Relaxed structures from a DFT study of an adlayer of TiCp on Si-terminated C54-TiSi2(111)

They can include metastable forms and reference structures, such as a clean host or a free molecule. Learned potentials proposed many of the starting structures, and made any amorphous part.

A slab (C5H5Si48Ti25), relaxed in rev-vdW-DF2 with the first 30 atoms held:
83
Lattice="11.8869 0 0 -3.2621 11.4608 0 0 0 25" pbc="T T F"
Si 0.07 2.651 6
Si 6.014 2.651 6
Si 2.945 6.471 6
Si 8.889 6.471 6
Si -0.123 10.292 6
Si 5.82 10.292 6
Si 3.042 1.896 6.934
Si 8.986 1.896 6.934
Si -0.026 5.716 6.934
Si 5.917 5.716 6.934
Si 2.849 9.536 6.934
Si 8.792 9.536 6.934
Ti 5.072 0.384 7.256
Ti 11.016 0.384 7.256
Ti 2.004 4.204 7.256
Ti 7.947 4.204 7.256
Ti -1.065 8.024 7.256
Ti 4.879 8.024 7.256
Ti -0.968 3.448 8.19
Ti 4.975 3.448 8.19
Ti 1.907 7.269 8.19
Ti 7.85 7.269 8.19
Ti -1.162 11.089 8.19
Ti 4.782 11.089 8.19
Si 1.062 1.936 8.512
Si 7.005 1.936 8.512
Si 3.937 5.757 8.512
Si 9.88 5.757 8.512
Si 0.868 9.577 8.512
Si 6.812 9.577 8.512
Si -2.113 8.851 9.444
Si 3.989 1.208 9.46
Si 9.951 1.22 9.463
Si 0.927 5.031 9.463
Si 6.859 5.014 9.455
Si 3.799 8.846 9.46
Si 2.922 3.455 9.74
Si 8.864 3.456 9.738
Si -0.132 7.27 9.742
Si 5.78 7.255 9.737
Si 2.724 11.094 9.728
Si 8.667 11.08 9.747
Si -0.043 2.712 10.543
Si 2.824 6.516 10.547
Si 8.761 6.491 10.523
Si -0.252 10.322 10.519
Si 5.69 10.34 10.53
Si 5.886 2.695 10.55
Ti 7.726 8.786 10.96
Ti 4.883 5.019 11.147
Ti 1.797 8.826 11.133
Ti 1.981 1.162 11.151
Ti 7.946 1.187 11.161
Ti -1.076 5.021 11.164
Ti 4.924 0.459 11.884
Ti 10.875 0.451 11.908
Ti 1.857 4.283 11.902
Ti 7.798 4.275 11.903
Ti -1.208 8.11 11.886
Ti 4.755 8.108 11.911
Si 3.801 2.76 12.263
Si 9.75 2.756 12.269
Si 0.735 6.581 12.287
Si 3.594 10.389 12.283
Si 6.696 6.615 12.367
Si -2.417 10.344 12.415
Si 0.197 2.615 12.906
Si 6.134 2.64 12.917
Si 3.079 6.456 12.908
Si 9.016 6.474 12.902
Si -0.02 10.288 12.86
Si 5.908 10.285 12.91
Ti 7.828 8.767 13.745
H -1.682 8.731 15.665
C 9.12 8.76 15.723
C 8.315 9.928 15.74
H 8.675 10.953 15.704
H 8.566 6.588 15.823
C 8.256 7.63 15.78
C 6.917 8.1 15.82
C 6.952 9.522 15.801
H 6.023 7.483 15.856
H 6.092 10.182 15.874

A slab (C5H5Si48Ti25), relaxed in rev-vdW-DF2 with the first 30 atoms held:
83
Lattice="11.8869 0 0 -3.2621 11.4608 0 0 0 25" pbc="T T F"
Si 0.07 2.651 6
Si 6.014 2.651 6
Si 2.945 6.471 6
Si 8.889 6.471 6
Si -0.123 10.292 6
Si 5.82 10.292 6
Si 3.042 1.896 6.934
Si 8.986 1.896 6.934
Si -0.026 5.716 6.934
Si 5.917 5.716 6.934
Si 2.849 9.536 6.934
Si 8.792 9.536 6.934
Ti 5.072 0.384 7.256
Ti 11.016 0.384 7.256
Ti 2.004 4.204 7.256
Ti 7.947 4.204 7.256
Ti -1.065 8.024 7.256
Ti 4.879 8.024 7.256
Ti -0.968 3.448 8.19
Ti 4.975 3.448 8.19
Ti 1.907 7.269 8.19
Ti 7.85 7.269 8.19
Ti -1.162 11.089 8.19
Ti 4.782 11.089 8.19
Si 1.062 1.936 8.512
Si 7.005 1.936 8.512
Si 3.937 5.757 8.512
Si 9.88 5.757 8.512
Si 0.868 9.577 8.512
Si 6.812 9.577 8.512
Si -2.113 8.851 9.445
Si 3.988 1.208 9.46
Si 9.951 1.219 9.463
Si 0.927 5.031 9.463
Si 6.858 5.014 9.455
Si 3.799 8.845 9.46
Si 2.921 3.455 9.74
Si 8.864 3.455 9.738
Si -0.132 7.27 9.741
Si 5.78 7.254 9.738
Si 2.724 11.094 9.728
Si 8.667 11.08 9.748
Si -0.043 2.712 10.544
Si 2.824 6.515 10.547
Si 8.76 6.491 10.523
Si -0.252 10.322 10.518
Si 5.69 10.341 10.529
Si 5.885 2.695 10.55
Ti 7.726 8.786 10.96
Ti 4.883 5.019 11.148
Ti 1.796 8.825 11.131
Ti 1.981 1.162 11.152
Ti 7.945 1.188 11.16
Ti -1.077 5.021 11.164
Ti 10.875 0.449 11.911
Ti 4.924 0.46 11.884
Ti 1.857 4.283 11.903
Ti 7.798 4.275 11.904
Ti -1.208 8.11 11.884
Ti 4.754 8.108 11.909
Si 3.801 2.76 12.264
Si 9.75 2.756 12.268
Si 0.734 6.581 12.286
Si 3.591 10.388 12.281
Si 6.696 6.615 12.367
Si -2.417 10.342 12.421
Si 0.197 2.614 12.907
Si 6.134 2.64 12.917
Si 3.078 6.457 12.908
Si 9.017 6.474 12.902
Si -0.017 10.285 12.859
Si 5.905 10.287 12.909
Ti 7.822 8.763 13.746
C 9.023 9.156 15.74
H -1.832 9.498 15.706
H 6.535 6.909 15.813
H 9.24 6.929 15.809
C 7.17 7.792 15.793
C 8.592 7.801 15.768
C 6.724 9.142 15.802
C 7.871 9.983 15.77
H 7.865 11.07 15.751
H 5.689 9.469 15.851

A slab (C5H5Si48Ti25), relaxed in rev-vdW-DF2 with the first 30 atoms held:
83
Lattice="11.8869 0 0 -3.2621 11.4608 0 0 0 25" pbc="T T F"
Si 0.07 2.651 6
Si 6.014 2.651 6
Si 2.945 6.471 6
Si 8.889 6.471 6
Si -0.123 10.292 6
Si 5.82 10.292 6
Si 3.042 1.896 6.934
Si 8.986 1.896 6.934
Si -0.026 5.716 6.934
Si 5.917 5.716 6.934
Si 2.849 9.536 6.934
Si 8.792 9.536 6.934
Ti 5.072 0.384 7.256
Ti 11.016 0.384 7.256
Ti 2.004 4.204 7.256
Ti 7.947 4.204 7.256
Ti -1.065 8.024 7.256
Ti 4.879 8.024 7.256
Ti -0.968 3.448 8.19
Ti 4.975 3.448 8.19
Ti 1.907 7.269 8.19
Ti 7.85 7.269 8.19
Ti -1.162 11.089 8.19
Ti 4.782 11.089 8.19
Si 1.062 1.936 8.512
Si 7.005 1.936 8.512
Si 3.937 5.757 8.512
Si 9.88 5.757 8.512
Si 0.868 9.577 8.512
Si 6.812 9.577 8.512
Si 3.83 8.851 9.444
Si 4.008 1.219 9.464
Si 9.932 1.208 9.46
Si 0.915 5.014 9.455
Si 6.87 5.031 9.463
Si -2.144 8.846 9.46
Si 2.921 3.456 9.738
Si 8.865 3.455 9.74
Si -0.163 7.254 9.737
Si 5.811 7.27 9.741
Si 2.723 11.08 9.748
Si 8.667 11.094 9.728
Si 5.9 2.712 10.543
Si 2.817 6.491 10.523
Si 8.768 6.515 10.547
Si -0.254 10.341 10.53
Si 5.691 10.322 10.518
Si -0.058 2.695 10.55
Ti 1.782 8.786 10.96
Ti -1.061 5.019 11.148
Ti 7.74 8.826 11.132
Ti 2.002 1.188 11.161
Ti 7.925 1.162 11.152
Ti 4.867 5.021 11.164
Ti 4.931 0.45 11.91
Ti 10.868 0.46 11.884
Ti 1.854 4.275 11.904
Ti 7.801 4.283 11.902
Ti -1.189 8.108 11.91
Ti 4.736 8.11 11.885
Si 3.807 2.756 12.269
Si 9.745 2.76 12.264
Si 6.678 6.581 12.287
Si -2.351 10.388 12.282
Si 0.753 6.615 12.367
Si 3.526 10.342 12.42
Si 0.191 2.641 12.917
Si 6.14 2.615 12.906
Si 3.074 6.474 12.901
Si 9.022 6.457 12.908
Si -0.036 10.286 12.91
Si 5.925 10.287 12.859
Ti 1.88 8.762 13.746
C 3.126 9.017 15.736
H 4.19 9.234 15.693
H 2.201 11.053 15.74
H 3.077 6.778 15.814
H 0.393 7.076 15.822
C 2.538 7.721 15.77
C 1.126 7.878 15.799
C 0.841 9.271 15.802
C 2.079 9.973 15.764
H -0.147 9.719 15.864

A slab (C5H5Si48Ti25), relaxed in rev-vdW-DF2 with the first 30 atoms held:
83
Lattice="11.8869 0 0 -3.2621 11.4608 0 0 0 25" pbc="T T F"
Si 0.07 2.651 6
Si 6.014 2.651 6
Si 2.945 6.471 6
Si 8.889 6.471 6
Si -0.123 10.292 6
Si 5.82 10.292 6
Si 3.042 1.896 6.934
Si 8.986 1.896 6.934
Si -0.026 5.716 6.934
Si 5.917 5.716 6.934
Si 2.849 9.536 6.934
Si 8.792 9.536 6.934
Ti 5.072 0.384 7.256
Ti 11.016 0.384 7.256
Ti 2.004 4.204 7.256
Ti 7.947 4.204 7.256
Ti -1.065 8.024 7.256
Ti 4.879 8.024 7.256
Ti -0.968 3.448 8.19
Ti 4.975 3.448 8.19
Ti 1.907 7.269 8.19
Ti 7.85 7.269 8.19
Ti -1.162 11.089 8.19
Ti 4.782 11.089 8.19
Si 1.062 1.936 8.512
Si 7.005 1.936 8.512
Si 3.937 5.757 8.512
Si 9.88 5.757 8.512
Si 0.868 9.577 8.512
Si 6.812 9.577 8.512
Si 3.831 8.851 9.444
Si 4.008 1.219 9.463
Si 9.932 1.208 9.46
Si 0.915 5.014 9.455
Si 6.87 5.03 9.463
Si -2.144 8.845 9.46
Si 2.921 3.455 9.738
Si 8.865 3.455 9.74
Si -0.163 7.255 9.738
Si 5.811 7.269 9.741
Si 2.724 11.08 9.748
Si 8.667 11.094 9.728
Si 5.9 2.711 10.543
Si 2.817 6.491 10.523
Si 8.768 6.515 10.547
Si -0.253 10.34 10.528
Si 5.691 10.322 10.519
Si -0.058 2.695 10.55
Ti 1.782 8.786 10.96
Ti -1.06 5.019 11.149
Ti 7.739 8.825 11.131
Ti 2.002 1.187 11.161
Ti 7.924 1.162 11.152
Ti 4.867 5.021 11.163
Ti 4.932 0.45 11.91
Ti 10.867 0.46 11.884
Ti 1.854 4.274 11.904
Ti 7.801 4.282 11.902
Ti -1.19 8.108 11.911
Ti 4.736 8.11 11.884
Si 3.807 2.755 12.268
Si 9.745 2.76 12.264
Si 6.677 6.58 12.286
Si -2.354 10.389 12.28
Si 0.753 6.617 12.367
Si 3.528 10.343 12.418
Si 0.191 2.64 12.917
Si 6.14 2.615 12.907
Si 3.074 6.473 12.9
Si 9.021 6.457 12.908
Si -0.04 10.289 12.907
Si 5.927 10.283 12.86
Ti 1.881 8.77 13.745
C 2.895 8.038 15.749
C 2.95 9.457 15.73
H 3.853 10.062 15.698
H 1.147 6.631 15.813
H 3.752 7.369 15.759
C 1.524 7.651 15.791
C 0.737 8.833 15.815
C 1.618 9.949 15.778
H 1.327 10.996 15.783
H -0.348 8.873 15.851

A slab (C10H10Si48Ti26), relaxed in rev-vdW-DF2 with the first 30 atoms held:
94
Lattice="11.8869 0 0 -3.2621 11.4608 0 0 0 25" pbc="T T F"
Si 0.07 2.651 6
Si 6.014 2.651 6
Si 2.945 6.471 6
Si 8.889 6.471 6
Si -0.123 10.292 6
Si 5.82 10.292 6
Si 3.042 1.896 6.934
Si 8.986 1.896 6.934
Si -0.026 5.716 6.934
Si 5.917 5.716 6.934
Si 2.849 9.536 6.934
Si 8.792 9.536 6.934
Ti 5.072 0.384 7.256
Ti 11.016 0.384 7.256
Ti 2.004 4.204 7.256
Ti 7.947 4.204 7.256
Ti -1.065 8.024 7.256
Ti 4.879 8.024 7.256
Ti -0.968 3.448 8.19
Ti 4.975 3.448 8.19
Ti 1.907 7.269 8.19
Ti 7.85 7.269 8.19
Ti -1.162 11.089 8.19
Ti 4.782 11.089 8.19
Si 1.062 1.936 8.512
Si 7.005 1.936 8.512
Si 3.937 5.757 8.512
Si 9.88 5.757 8.512
Si 0.868 9.577 8.512
Si 6.812 9.577 8.512
Si 4.017 1.204 9.441
Si 9.959 1.203 9.441
Si 0.93 5.036 9.465
Si 6.874 5.036 9.464
Si -2.154 8.836 9.464
Si 3.787 8.835 9.461
Si 2.914 3.44 9.739
Si 8.858 3.441 9.743
Si -0.147 7.278 9.746
Si 5.796 7.278 9.742
Si 2.727 11.073 9.743
Si 8.67 11.073 9.745
Si -0.069 2.671 10.509
Si 5.875 2.674 10.517
Si -0.245 10.308 10.53
Si 5.695 10.307 10.524
Si 2.821 6.524 10.554
Si 8.765 6.525 10.554
Ti 1.981 1.144 10.956
Ti 7.923 1.144 10.956
Ti -1.081 4.981 11.18
Ti 4.864 4.985 11.177
Ti 1.815 8.861 11.191
Ti 7.759 8.863 11.19
Ti 4.948 0.484 11.894
Ti 10.885 0.486 11.895
Ti 1.857 4.274 11.896
Ti 7.799 4.277 11.898
Ti -1.216 8.11 11.911
Ti 4.727 8.102 11.906
Si 0.727 6.582 12.272
Si 6.674 6.583 12.27
Si 3.707 2.699 12.418
Si 9.631 2.692 12.447
Si -2.337 10.448 12.422
Si 3.613 10.44 12.404
Si 0.133 2.673 12.87
Si 6.097 2.655 12.88
Si 3.059 6.46 12.925
Si 9.006 6.461 12.925
Si -0.01 10.334 12.909
Si 5.945 10.31 12.896
Ti 2.037 1.163 13.749
Ti 7.981 1.108 13.758
H 4.353 1.816 15.628
H 10.295 0.527 15.66
C 9.245 0.797 15.731
C 3.303 1.549 15.706
C 2.217 2.46 15.722
H 9.283 3.039 15.732
H 2.291 3.542 15.656
C 2.775 0.231 15.796
C 6.956 0.63 15.842
C 1.014 1.709 15.812
C 7.297 2.011 15.83
C 8.715 2.112 15.759
H 4.97 10.256 15.795
C 4.896 11.341 15.785
H 5.954 0.212 15.881
C 1.357 0.329 15.851
H 0.012 2.124 15.876
H 6.607 2.847 15.901
H 0.088 10.771 15.852
H -2.596 10.954 15.922

A slab (C10H10Si48Ti26), relaxed in rev-vdW-DF2 with the first 30 atoms held:
94
Lattice="11.8869 0 0 -3.2621 11.4608 0 0 0 25" pbc="T T F"
Si 0.07 2.651 6
Si 6.014 2.651 6
Si 2.945 6.471 6
Si 8.889 6.471 6
Si -0.123 10.292 6
Si 5.82 10.292 6
Si 3.042 1.896 6.934
Si 8.986 1.896 6.934
Si -0.026 5.716 6.934
Si 5.917 5.716 6.934
Si 2.849 9.536 6.934
Si 8.792 9.536 6.934
Ti 5.072 0.384 7.256
Ti 11.016 0.384 7.256
Ti 2.004 4.204 7.256
Ti 7.947 4.204 7.256
Ti -1.065 8.024 7.256
Ti 4.879 8.024 7.256
Ti -0.968 3.448 8.19
Ti 4.975 3.448 8.19
Ti 1.907 7.269 8.19
Ti 7.85 7.269 8.19
Ti -1.162 11.089 8.19
Ti 4.782 11.089 8.19
Si 1.062 1.936 8.512
Si 7.005 1.936 8.512
Si 3.937 5.757 8.512
Si 9.88 5.757 8.512
Si 0.868 9.577 8.512
Si 6.812 9.577 8.512
Si -2.12 8.844 9.441
Si 3.822 8.844 9.441
Si 4 1.216 9.464
Si 9.942 1.216 9.465
Si 0.913 5.014 9.461
Si 6.858 5.016 9.464
Si 2.922 3.458 9.742
Si 8.865 3.458 9.746
Si -0.148 7.252 9.743
Si 5.795 7.252 9.745
Si 2.721 11.081 9.742
Si 8.664 11.081 9.739
Si 2.82 6.487 10.524
Si 8.767 6.487 10.53
Si -0.262 10.315 10.517
Si 5.681 10.312 10.509
Si -0.054 2.704 10.554
Si 5.89 2.705 10.554
Ti 1.786 8.785 10.956
Ti 7.731 8.784 10.956
Ti 1.989 1.165 11.176
Ti 7.931 1.161 11.18
Ti -1.059 5.041 11.191
Ti 4.885 5.042 11.19
Ti 4.925 0.456 11.898
Ti 10.87 0.454 11.896
Ti 1.853 4.281 11.906
Ti 7.797 4.29 11.911
Ti -1.188 8.124 11.894
Ti 4.749 8.127 11.895
Si 3.8 2.763 12.27
Si 9.739 2.761 12.272
Si 0.74 6.62 12.405
Si 6.676 6.628 12.422
Si -2.428 10.34 12.418
Si 3.496 10.333 12.445
Si 0.185 2.64 12.925
Si 6.132 2.641 12.925
Si 3.073 6.488 12.896
Si 9.002 6.514 12.91
Si -0.037 10.294 12.881
Si 5.884 10.313 12.87
Ti 7.791 8.806 13.749
Ti 1.85 8.749 13.758
H -1.797 9.526 15.626
H 4.15 8.078 15.654
C 3.112 8.391 15.725
C 9.049 9.227 15.704
C 7.937 10.107 15.723
H 3.241 10.63 15.721
H 7.979 11.191 15.657
H 2.015 6.434 15.798
H 9.16 6.991 15.849
C 1.988 7.521 15.787
C 8.559 7.895 15.795
C 0.819 8.319 15.85
C 6.756 9.323 15.814
C 1.215 9.685 15.831
C 2.636 9.728 15.752
H 6.471 7.098 15.925
H -0.2 7.943 15.895
C 7.138 7.953 15.852
H 5.742 9.708 15.878
H 0.56 10.549 15.9

A slab (C10H10Si48Ti26), relaxed in rev-vdW-DF2 with the first 30 atoms held:
94
Lattice="11.8869 0 0 -3.2621 11.4608 0 0 0 25" pbc="T T F"
Si 0.07 2.651 6
Si 6.014 2.651 6
Si 2.945 6.471 6
Si 8.889 6.471 6
Si -0.123 10.292 6
Si 5.82 10.292 6
Si 3.042 1.896 6.934
Si 8.986 1.896 6.934
Si -0.026 5.716 6.934
Si 5.917 5.716 6.934
Si 2.849 9.536 6.934
Si 8.792 9.536 6.934
Ti 5.072 0.384 7.256
Ti 11.016 0.384 7.256
Ti 2.004 4.204 7.256
Ti 7.947 4.204 7.256
Ti -1.065 8.024 7.256
Ti 4.879 8.024 7.256
Ti -0.968 3.448 8.19
Ti 4.975 3.448 8.19
Ti 1.907 7.269 8.19
Ti 7.85 7.269 8.19
Ti -1.162 11.089 8.19
Ti 4.782 11.089 8.19
Si 1.062 1.936 8.512
Si 7.005 1.936 8.512
Si 3.937 5.757 8.512
Si 9.88 5.757 8.512
Si 0.868 9.577 8.512
Si 6.812 9.577 8.512
Si 4.016 1.204 9.441
Si 9.96 1.204 9.441
Si 0.931 5.036 9.464
Si 6.873 5.036 9.465
Si -2.155 8.835 9.462
Si 3.789 8.836 9.463
Si 2.914 3.441 9.742
Si 8.858 3.441 9.739
Si -0.147 7.278 9.743
Si 5.796 7.278 9.745
Si 2.727 11.073 9.745
Si 8.67 11.073 9.743
Si -0.069 2.674 10.517
Si 5.875 2.672 10.512
Si -0.248 10.307 10.525
Si 5.698 10.308 10.528
Si 2.821 6.525 10.554
Si 8.764 6.524 10.554
Ti 1.98 1.144 10.956
Ti 7.924 1.144 10.956
Ti -1.08 4.984 11.177
Ti 4.863 4.982 11.179
Ti 1.816 8.862 11.19
Ti 7.759 8.861 11.191
Ti 4.943 0.486 11.896
Ti 10.891 0.484 11.894
Ti 1.855 4.276 11.897
Ti 7.801 4.275 11.896
Ti -1.216 8.104 11.907
Ti 4.727 8.109 11.91
Si 0.73 6.583 12.271
Si 6.671 6.582 12.272
Si 3.693 2.694 12.437
Si 9.649 2.698 12.42
Si -2.332 10.441 12.41
Si 3.607 10.446 12.422
Si 0.151 2.658 12.881
Si 6.082 2.669 12.874
Si 3.062 6.46 12.924
Si 9.003 6.46 12.924
Si -0.001 10.314 12.898
Si 5.935 10.329 12.906
Ti 2.04 1.12 13.755
Ti 7.984 1.152 13.75
H 4.425 0.854 15.624
H 10.37 1.492 15.611
C 3.352 0.986 15.715
C 9.295 1.367 15.702
C 2.659 2.223 15.745
C 8.337 2.412 15.72
H 3.106 3.213 15.704
H 8.549 3.476 15.654
C 8.602 0.129 15.797
C 7.047 1.822 15.816
C 1.266 1.942 15.83
H -0.658 10.333 15.81
H 5.792 10.602 15.85
C -0.87 11.399 15.786
C 7.211 0.409 15.857
C 1.104 0.529 15.85
H 6.109 2.365 15.891
H 0.477 2.685 15.912
H 3.156 11.129 15.932
H -3.099 11.446 15.905

A slab (C10H10Si48Ti26), relaxed in rev-vdW-DF2 with the first 30 atoms held:
94
Lattice="11.8869 0 0 -3.2621 11.4608 0 0 0 25" pbc="T T F"
Si 0.07 2.651 6
Si 6.014 2.651 6
Si 2.945 6.471 6
Si 8.889 6.471 6
Si -0.123 10.292 6
Si 5.82 10.292 6
Si 3.042 1.896 6.934
Si 8.986 1.896 6.934
Si -0.026 5.716 6.934
Si 5.917 5.716 6.934
Si 2.849 9.536 6.934
Si 8.792 9.536 6.934
Ti 5.072 0.384 7.256
Ti 11.016 0.384 7.256
Ti 2.004 4.204 7.256
Ti 7.947 4.204 7.256
Ti -1.065 8.024 7.256
Ti 4.879 8.024 7.256
Ti -0.968 3.448 8.19
Ti 4.975 3.448 8.19
Ti 1.907 7.269 8.19
Ti 7.85 7.269 8.19
Ti -1.162 11.089 8.19
Ti 4.782 11.089 8.19
Si 1.062 1.936 8.512
Si 7.005 1.936 8.512
Si 3.937 5.757 8.512
Si 9.88 5.757 8.512
Si 0.868 9.577 8.512
Si 6.812 9.577 8.512
Si -2.12 8.844 9.441
Si 3.822 8.844 9.441
Si 3.999 1.216 9.464
Si 9.942 1.216 9.465
Si 0.912 5.015 9.461
Si 6.858 5.016 9.464
Si 2.921 3.458 9.742
Si 8.864 3.458 9.746
Si -0.148 7.253 9.743
Si 5.795 7.253 9.745
Si 2.721 11.082 9.743
Si 8.664 11.081 9.739
Si 2.82 6.487 10.524
Si 8.767 6.488 10.53
Si -0.262 10.315 10.516
Si 5.681 10.312 10.509
Si -0.054 2.704 10.554
Si 5.89 2.705 10.554
Ti 1.786 8.785 10.957
Ti 7.731 8.784 10.956
Ti 1.988 1.165 11.177
Ti 7.931 1.161 11.18
Ti -1.06 5.041 11.191
Ti 4.884 5.042 11.19
Ti 4.923 0.457 11.898
Ti 10.869 0.455 11.896
Ti 1.852 4.282 11.906
Ti 7.795 4.29 11.911
Ti -1.189 8.125 11.894
Ti 4.747 8.127 11.895
Si 3.799 2.763 12.27
Si 9.738 2.762 12.272
Si 0.737 6.62 12.405
Si 6.674 6.628 12.422
Si -2.431 10.34 12.419
Si 3.493 10.332 12.448
Si 0.184 2.64 12.925
Si 6.131 2.641 12.924
Si 3.07 6.49 12.897
Si 9.001 6.515 12.91
Si -0.041 10.297 12.88
Si 5.881 10.315 12.87
Ti 7.784 8.805 13.75
Ti 1.841 8.749 13.758
H -1.787 9.437 15.635
H 4.155 8.181 15.666
C 3.103 8.444 15.734
C 9.048 9.18 15.71
C 7.97 10.101 15.723
H 3.127 10.686 15.737
H 8.053 11.183 15.656
H 2.102 6.437 15.795
C 2.022 7.521 15.785
C 8.507 7.867 15.8
C 0.815 8.262 15.84
C 6.76 9.362 15.81
C 1.147 9.646 15.83
C 2.564 9.757 15.762
H 9.074 6.941 15.857
H 6.391 7.149 15.92
H -0.184 7.838 15.876
C 7.09 7.979 15.851
H 5.762 9.786 15.871
H 0.451 10.478 15.901

A slab (C15H15Si48Ti27), relaxed in rev-vdW-DF2 with the first 30 atoms held:
105
Lattice="11.8869 0 0 -3.2621 11.4608 0 0 0 25" pbc="T T F"
Si 0.07 2.651 6
Si 6.014 2.651 6
Si 2.945 6.471 6
Si 8.889 6.471 6
Si -0.123 10.292 6
Si 5.82 10.292 6
Si 3.042 1.896 6.934
Si 8.986 1.896 6.934
Si -0.026 5.716 6.934
Si 5.917 5.716 6.934
Si 2.849 9.536 6.934
Si 8.792 9.536 6.934
Ti 5.072 0.384 7.256
Ti 11.016 0.384 7.256
Ti 2.004 4.204 7.256
Ti 7.947 4.204 7.256
Ti -1.065 8.024 7.256
Ti 4.879 8.024 7.256
Ti -0.968 3.448 8.19
Ti 4.975 3.448 8.19
Ti 1.907 7.269 8.19
Ti 7.85 7.269 8.19
Ti -1.162 11.089 8.19
Ti 4.782 11.089 8.19
Si 1.062 1.936 8.512
Si 7.005 1.936 8.512
Si 3.937 5.757 8.512
Si 9.88 5.757 8.512
Si 0.868 9.577 8.512
Si 6.812 9.577 8.512
Si 6.886 5.022 9.449
Si -2.135 8.835 9.446
Si 3.822 8.839 9.44
Si 3.983 1.202 9.453
Si 9.947 1.214 9.47
Si 0.927 5.009 9.47
Si -0.152 7.25 9.726
Si 5.775 7.249 9.749
Si 2.729 11.084 9.724
Si 8.661 11.071 9.739
Si 2.925 3.452 9.755
Si 8.887 3.457 9.754
Si 5.873 2.678 10.518
Si 8.774 6.461 10.519
Si -0.281 10.321 10.505
Si 5.672 10.312 10.514
Si -0.048 2.702 10.565
Si 2.823 6.513 10.619
Ti 1.76 8.813 10.922
Ti 4.888 5.019 11.037
Ti 7.699 8.748 10.982
Ti 2.007 1.18 11.193
Ti 7.931 1.172 11.209
Ti -1.039 5.046 11.201
Ti 4.941 0.441 11.874
Ti 10.873 0.458 11.893
Ti 1.896 4.27 11.936
Ti 7.808 4.302 11.894
Ti -1.151 8.111 11.89
Ti 4.749 8.078 11.95
Si 3.857 2.772 12.344
Si 9.75 2.763 12.291
Si 0.833 6.63 12.387
Si -2.416 10.332 12.369
Si 3.521 10.311 12.386
Si 6.598 6.525 12.679
Si 0.204 2.639 12.938
Si 6.205 2.587 12.878
Si 8.972 6.567 12.884
Si -0.034 10.309 12.864
Si 5.898 10.3 12.871
Si 3.138 6.383 13.085
Ti 1.881 8.81 13.726
Ti 7.825 8.869 13.779
Ti 4.956 4.681 13.856
H 3.945 2.275 15.512
H -1.598 9.374 15.479
H 3.044 11.002 15.526
H 8.462 11.349 15.469
H 4.26 8.6 15.571
C 9.223 9.251 15.637
C 2.553 10.039 15.635
C 8.26 10.293 15.627
H 6.609 2.744 15.675
C 4.418 3.24 15.678
C 5.819 3.49 15.73
C 3.192 8.773 15.676
C 2.184 7.778 15.828
C 6.981 9.709 15.836
C 1.152 9.828 15.755
H 0.396 10.608 15.8
C 3.746 4.469 15.889
H 2.667 4.595 15.908
H 2.334 6.708 15.915
H 9.01 7.041 15.95
C 8.546 8.021 15.86
C 0.927 8.428 15.87
H 6.041 10.247 15.915
C 6.009 4.879 15.958
H 6.97 5.379 16.046
H -0.034 7.931 15.973
C 7.158 8.306 15.975
C 4.728 5.482 16.066
H 6.372 7.58 16.15
H 4.529 6.529 16.27

A slab (C15H15Si48Ti27), relaxed in rev-vdW-DF2 with the first 30 atoms held:
105
Lattice="11.8869 0 0 -3.2621 11.4608 0 0 0 25" pbc="T T F"
Si 0.07 2.651 6
Si 6.014 2.651 6
Si 2.945 6.471 6
Si 8.889 6.471 6
Si -0.123 10.292 6
Si 5.82 10.292 6
Si 3.042 1.896 6.934
Si 8.986 1.896 6.934
Si -0.026 5.716 6.934
Si 5.917 5.716 6.934
Si 2.849 9.536 6.934
Si 8.792 9.536 6.934
Ti 5.072 0.384 7.256
Ti 11.016 0.384 7.256
Ti 2.004 4.204 7.256
Ti 7.947 4.204 7.256
Ti -1.065 8.024 7.256
Ti 4.879 8.024 7.256
Ti -0.968 3.448 8.19
Ti 4.975 3.448 8.19
Ti 1.907 7.269 8.19
Ti 7.85 7.269 8.19
Ti -1.162 11.089 8.19
Ti 4.782 11.089 8.19
Si 1.062 1.936 8.512
Si 7.005 1.936 8.512
Si 3.937 5.757 8.512
Si 9.88 5.757 8.512
Si 0.868 9.577 8.512
Si 6.812 9.577 8.512
Si 6.885 5.019 9.448
Si -2.133 8.835 9.447
Si 3.823 8.839 9.441
Si 3.984 1.203 9.454
Si 9.948 1.215 9.47
Si 0.93 5.01 9.471
Si -0.151 7.25 9.726
Si 5.776 7.248 9.747
Si 2.729 11.083 9.722
Si 8.661 11.07 9.739
Si 2.925 3.451 9.756
Si 8.889 3.458 9.753
Si 5.874 2.679 10.521
Si 8.77 6.458 10.514
Si -0.281 10.322 10.504
Si 5.673 10.316 10.52
Si -0.046 2.704 10.566
Si 2.824 6.515 10.622
Ti 1.759 8.814 10.923
Ti 4.887 5.019 11.037
Ti 7.699 8.748 10.981
Ti 2.007 1.18 11.192
Ti 7.932 1.175 11.208
Ti -1.037 5.049 11.202
Ti 4.947 0.439 11.874
Ti 10.878 0.459 11.894
Ti 1.898 4.274 11.937
Ti 7.811 4.294 11.896
Ti -1.148 8.111 11.89
Ti 4.76 8.078 11.948
Si 3.859 2.773 12.344
Si 9.758 2.762 12.291
Si 0.843 6.638 12.397
Si -2.412 10.332 12.371
Si 3.546 10.32 12.359
Si 6.611 6.522 12.67
Si 0.211 2.638 12.94
Si 6.205 2.586 12.886
Si 8.989 6.547 12.871
Si -0.03 10.308 12.861
Si 5.928 10.28 12.876
Si 3.145 6.394 13.09
Ti 1.918 8.857 13.728
Ti 7.864 8.845 13.777
Ti 4.964 4.692 13.854
H 4.024 10.294 15.45
H -2.107 10.578 15.44
H 1.542 11.342 15.54
H 5.847 2.262 15.636
H 3.213 2.865 15.594
H -1.783 7.885 15.613
C 3.1 9.737 15.588
C 8.998 9.839 15.601
C 1.795 10.29 15.64
C 5.416 3.258 15.714
C 4.031 3.57 15.72
C 9.169 8.432 15.7
H 7.166 11.113 15.738
H 3.809 7.631 15.767
C 2.985 8.333 15.755
C 0.873 9.228 15.836
C 7.616 10.124 15.759
C 6.144 4.464 15.905
H 7.228 4.55 15.925
C 3.899 4.97 15.936
C 7.891 7.848 15.916
C 1.604 8.013 15.904
H -0.201 9.335 15.943
H 2.96 5.502 16.05
H 7.698 6.787 16.037
C 6.932 8.894 15.953
C 5.208 5.518 16.051
H 1.181 7.022 16.055
H 5.861 8.785 16.104
H 5.457 6.559 16.227
